Relaxed structures: Fm-3m HfC(100) on Pmc21 AlGaN2(100) [wurtzite (11-20)]

5 cells of HfC(100) on 2 of AlGaN2(100), with [031] along [01-1]; the film is strained by +5.0% and −1.8% in the plane and −0.4% along its normal. The learned potential PET-MAD placed the film on the substrate, for up to three pairs of terminations. DFT then relaxed up to 6 Å on each side of the interface, with the rest of the substrate held and the rest of the film rigid, and the same atoms of each slab alone.

The interface (24 Al, 25 C, 24 Ga, 25 Hf and 48 N atoms), relaxed in r2SCAN+rVV10:
146
Lattice="5.0877 5.4351 0 -5.0877 5.4351 0 0 0 43.2" pbc="T T F"
N 0.616 0.947 7.351
N -1.93 4.485 7.352
N 3.158 4.485 7.352
N 0.616 6.382 7.351
Ga -0.12 4.695 7.531
Ga -2.664 6.171 7.531
Ga 2.424 6.171 7.531
Ga -0.12 10.13 7.531
Al 0.004 1.836 8.859
Al -2.543 3.597 8.858
N 0.656 3.588 8.885
Al 2.545 3.597 8.858
N -1.884 7.28 8.884
Al 0.004 7.271 8.859
N 3.203 7.28 8.884
N 0.656 9.024 8.885
N 0.579 0.952 10.461
N -1.966 4.481 10.46
Ga -0.004 4.528 10.485
N 3.122 4.481 10.46
Ga -2.547 6.341 10.485
Ga 2.541 6.341 10.485
N 0.579 6.388 10.461
Ga -0.004 9.963 10.485
Al -0.002 1.818 12.036
Al -2.546 3.617 12.036
N 0.649 3.585 12.035
Al 2.541 3.617 12.036
N -1.894 7.285 12.034
Al -0.002 7.253 12.036
N 3.194 7.285 12.034
N 0.649 9.02 12.035
N 0.58 0.944 13.604
N -1.963 4.491 13.604
Ga -0.002 4.52 13.604
N 3.124 4.491 13.604
Ga -2.546 6.35 13.604
N 0.58 6.379 13.604
Ga 2.542 6.35 13.604
Ga -0.002 9.955 13.604
Al 0 1.816 15.174
Al -2.544 3.619 15.174
N 0.655 3.581 15.174
Al 2.544 3.619 15.174
N -1.889 7.289 15.174
Al 0 7.251 15.174
N 3.199 7.289 15.174
N 0.655 9.017 15.174
N 0.58 0.944 16.745
N -1.963 4.491 16.745
Ga -0.002 4.52 16.745
N 3.124 4.491 16.745
Ga -2.546 6.35 16.745
N 0.58 6.379 16.745
Ga 2.542 6.35 16.745
Ga -0.002 9.955 16.745
Al 0 1.816 18.316
Al -2.544 3.619 18.316
N 0.655 3.581 18.316
Al 2.544 3.619 18.316
N -1.889 7.289 18.316
Al 0 7.251 18.316
N 3.199 7.289 18.316
N 0.655 9.017 18.316
N 0.59 0.933 19.877
N -1.957 4.501 19.87
Ga -0.002 4.518 19.892
N 3.126 4.494 19.897
Ga 2.539 6.347 19.88
Ga -2.54 6.356 19.89
N 0.581 6.37 19.885
Ga -0.001 9.946 19.875
Al 0.007 1.82 21.43
Al -2.523 3.619 21.429
N 3.206 7.279 21.443
N 0.667 8.989 21.43
N 0.639 3.587 21.466
Al 2.518 3.631 21.471
Al 0.003 7.221 21.465
N -1.891 7.312 21.464
N -1.918 4.563 22.945
Ga -0.08 9.977 22.912
N 0.549 0.907 22.992
N 0.636 6.316 23.029
Ga -2.519 6.382 23.046
Ga 2.538 6.374 23.032
Ga 0.068 4.439 23.146
N 3.095 4.492 23.081
Al -0.276 1.79 24.44
Al -2.78 3.894 24.405
N 0.887 3.225 24.508
N 3.02 7.617 24.503
N 0.491 9.158 24.502
Al 2.731 3.314 24.588
N -1.613 7.049 24.607
Al 0.251 7.339 24.55
C -2.947 5.039 26.644
Hf 0.054 9.671 26.611
C -0.808 0.929 26.655
C 3.037 3.318 26.715
Hf -1.071 6.214 26.718
C 0.928 7.292 26.669
Hf 1.077 2.154 26.796
Hf -1.963 2.999 26.824
Hf 2.001 5.293 26.803
C -0.044 4.21 26.86
C 1.062 2.019 28.993
C -2.017 3.038 29.021
Hf -3.029 5.225 28.997
C 2.067 5.288 28.983
Hf 4.124 6.34 29.013
C -1.035 6.362 29.008
Hf 1.011 7.433 28.984
Hf -1.975 8.53 28.981
C 0.042 9.595 28.988
Hf 0.032 4.168 29.063
Hf 1.048 1.994 31.304
Hf -2.005 3.081 31.304
C 0.03 4.168 31.304
C -3.023 5.255 31.304
Hf 2.065 5.255 31.304
Hf -0.987 6.342 31.304
C 4.1 6.342 31.304
C 1.048 7.429 31.304
C -2.005 8.516 31.304
Hf 0.03 9.603 31.304
C 1.045 1.993 33.623
C -2.007 3.08 33.623
Hf 0.03 4.169 33.574
Hf -3.023 5.256 33.574
C 2.063 5.254 33.623
C -0.99 6.341 33.623
Hf 4.1 6.343 33.574
Hf 1.047 7.43 33.574
Hf -2.005 8.517 33.574
C 0.028 9.602 33.623
Hf 1.046 1.995 35.818
Hf -2.007 3.082 35.818
Hf 2.064 5.256 35.818
Hf -0.989 6.343 35.818
Hf 0.028 9.604 35.818
C 0.028 4.166 35.891
C -3.024 5.253 35.891
C 4.098 6.34 35.891
C 1.046 7.427 35.891
C -2.007 8.514 35.891

The strained slab of Fm-3m HfC(100) alone (25 C and 25 Hf atoms), relaxed in r2SCAN+rVV10:
50
Lattice="5.0877 5.4351 0 -5.0877 5.4351 0 0 0 22.4" pbc="T T F"
C 0.026 4.14 6.618
C -3.026 5.227 6.618
C 4.097 6.314 6.618
C 1.044 7.401 6.618
C -2.009 8.488 6.618
Hf 1.044 1.966 6.678
Hf -2.008 3.053 6.678
Hf 2.062 5.227 6.678
Hf -0.991 6.314 6.678
Hf 0.027 9.575 6.678
C 1.044 1.966 8.885
C -2.008 3.053 8.885
Hf 0.027 4.141 8.912
Hf -3.026 5.228 8.912
C 2.062 5.227 8.885
C -0.991 6.314 8.885
Hf 4.097 6.315 8.912
Hf 1.045 7.402 8.912
Hf -2.008 8.489 8.912
C 0.027 9.575 8.885
Hf 1.045 1.967 11.2
Hf -2.008 3.054 11.2
C 0.027 4.141 11.2
C -3.026 5.228 11.2
Hf 2.062 5.228 11.2
Hf -0.99 6.315 11.2
C 4.097 6.315 11.2
C 1.045 7.402 11.2
C -2.008 8.489 11.2
Hf 0.027 9.576 11.2
C 1.042 1.966 13.519
C -2.01 3.053 13.519
Hf 0.027 4.142 13.471
Hf -3.026 5.229 13.471
C 2.06 5.227 13.519
C -0.993 6.314 13.519
Hf 4.097 6.316 13.471
Hf 1.044 7.403 13.471
Hf -2.008 8.49 13.471
C 0.025 9.575 13.519
Hf 1.043 1.968 15.714
Hf -2.01 3.055 15.714
Hf 2.061 5.229 15.714
Hf -0.992 6.316 15.714
Hf 0.026 9.577 15.714
C 0.025 4.139 15.787
C -3.027 5.226 15.787
C 4.095 6.313 15.787
C 1.043 7.4 15.787
C -2.01 8.487 15.787

The interface (24 Al, 25 C, 24 Ga, 25 Hf and 48 N atoms), relaxed in r2SCAN+rVV10:
146
Lattice="5.0877 5.4351 0 -5.0877 5.4351 0 0 0 43.2" pbc="T T F"
N 0.689 3.591 7.303
N -1.853 7.279 7.303
N 3.234 7.279 7.303
N 0.689 9.027 7.303
Al -0.094 1.993 7.514
Al -2.639 3.441 7.518
Al 2.449 3.441 7.518
Al -0.094 7.428 7.514
Ga 0.01 4.534 8.82
Ga -2.534 6.335 8.819
Ga 2.554 6.335 8.819
Ga 0.01 9.969 8.82
N 0.597 0.937 8.871
N -1.947 4.497 8.873
N 3.14 4.497 8.873
N 0.597 6.372 8.871
N 0.65 3.593 10.437
N -1.893 7.277 10.437
N 3.195 7.277 10.437
N 0.65 9.028 10.437
Al 0.003 1.819 10.461
Al -2.542 3.615 10.462
Al 2.545 3.615 10.462
Al 0.003 7.254 10.461
N 0.588 0.94 12.014
N -1.956 4.494 12.015
Ga 0.003 4.521 12.011
N 3.132 4.494 12.015
Ga -2.541 6.348 12.011
Ga 2.547 6.348 12.011
N 0.588 6.375 12.014
Ga 0.004 9.956 12.011
Al 0 1.816 13.58
Al -2.544 3.619 13.58
N 0.655 3.581 13.58
Al 2.544 3.619 13.58
N -1.889 7.289 13.58
Al 0 7.251 13.58
N 3.199 7.289 13.58
N 0.655 9.017 13.58
N 0.58 0.944 15.15
N -1.963 4.491 15.15
Ga -0.002 4.52 15.15
N 3.124 4.491 15.15
Ga -2.546 6.35 15.15
N 0.58 6.379 15.15
Ga 2.542 6.35 15.15
Ga -0.002 9.955 15.15
Al 0 1.816 16.721
Al -2.544 3.619 16.721
N 0.655 3.581 16.721
Al 2.544 3.619 16.721
N -1.889 7.289 16.721
Al 0 7.251 16.721
N 3.199 7.289 16.721
N 0.655 9.017 16.721
N 0.58 0.944 18.292
N -1.963 4.491 18.292
Ga -0.002 4.52 18.292
N 3.124 4.491 18.292
Ga -2.546 6.35 18.292
N 0.58 6.379 18.292
Ga 2.542 6.35 18.292
Ga -0.002 9.955 18.292
Al -0.008 1.825 19.849
Al -2.539 3.622 19.864
N 0.646 3.593 19.868
Al 2.54 3.614 19.863
Al 0 7.248 19.86
N -1.891 7.284 19.866
N 3.191 7.285 19.865
N 0.66 9.014 19.858
N 0.574 0.939 21.393
N -1.968 4.512 21.439
Ga -0.005 4.535 21.443
N 3.14 4.474 21.429
Ga 2.544 6.324 21.43
Ga -2.563 6.372 21.446
N 0.585 6.387 21.43
Ga 0.003 9.959 21.402
Al 0.056 1.822 22.984
Al -2.522 3.588 22.988
N 0.705 3.563 22.967
Al 2.555 3.645 23.04
N -1.898 7.291 23.048
Al -0.053 7.261 22.99
N 3.215 7.285 22.974
N 0.639 9.022 23.037
Ga -0.2 10.202 24.335
N -4.239 6.325 24.39
N 3.016 4.789 24.491
Ga -2.38 6.005 24.509
N 0.404 6.33 24.503
Ga 2.299 6.63 24.546
N -1.758 4.177 24.562
Ga 0.191 4.428 24.59
C 0.805 4.111 26.63
Hf -1.231 3.103 26.689
Hf -0.148 6.517 26.664
C 1.953 7.429 26.678
Hf 1.792 1.998 26.801
Hf 2.976 5.145 26.752
C -2.224 5.491 26.805
C -1.088 8.537 26.801
C -0.216 0.86 26.886
Hf 0.889 9.677 26.921
C 1.853 2.053 29.03
C -1.194 3.137 29.005
Hf 0.848 4.218 29.004
Hf -2.154 5.303 29.039
C -0.128 6.367 29.029
Hf 1.887 7.418 29.028
C 0.879 9.627 29.043
Hf -0.174 0.962 29.08
C 2.866 5.253 29.052
Hf -1.183 8.539 29.076
C -0.156 0.94 31.34
Hf 1.879 2.027 31.34
Hf -1.173 3.114 31.34
C 0.862 4.201 31.34
C -2.191 5.288 31.34
Hf 2.897 5.288 31.34
Hf -0.156 6.375 31.34
C 1.879 7.462 31.34
C -1.173 8.549 31.34
Hf 0.862 9.636 31.34
Hf -0.156 0.941 33.61
Hf 0.862 4.202 33.61
Hf -2.191 5.289 33.61
Hf 1.879 7.463 33.61
Hf -1.173 8.55 33.61
C 1.877 2.026 33.659
C -1.175 3.113 33.659
C 2.895 5.287 33.659
C -0.158 6.374 33.659
C 0.86 9.635 33.659
C -0.157 0.937 35.927
Hf 1.878 2.027 35.854
Hf -1.175 3.115 35.854
C 0.86 4.199 35.927
C -2.193 5.285 35.927
Hf 2.896 5.288 35.854
Hf -0.157 6.375 35.854
C 1.878 7.46 35.927
C -1.175 8.547 35.927
Hf 0.86 9.637 35.854
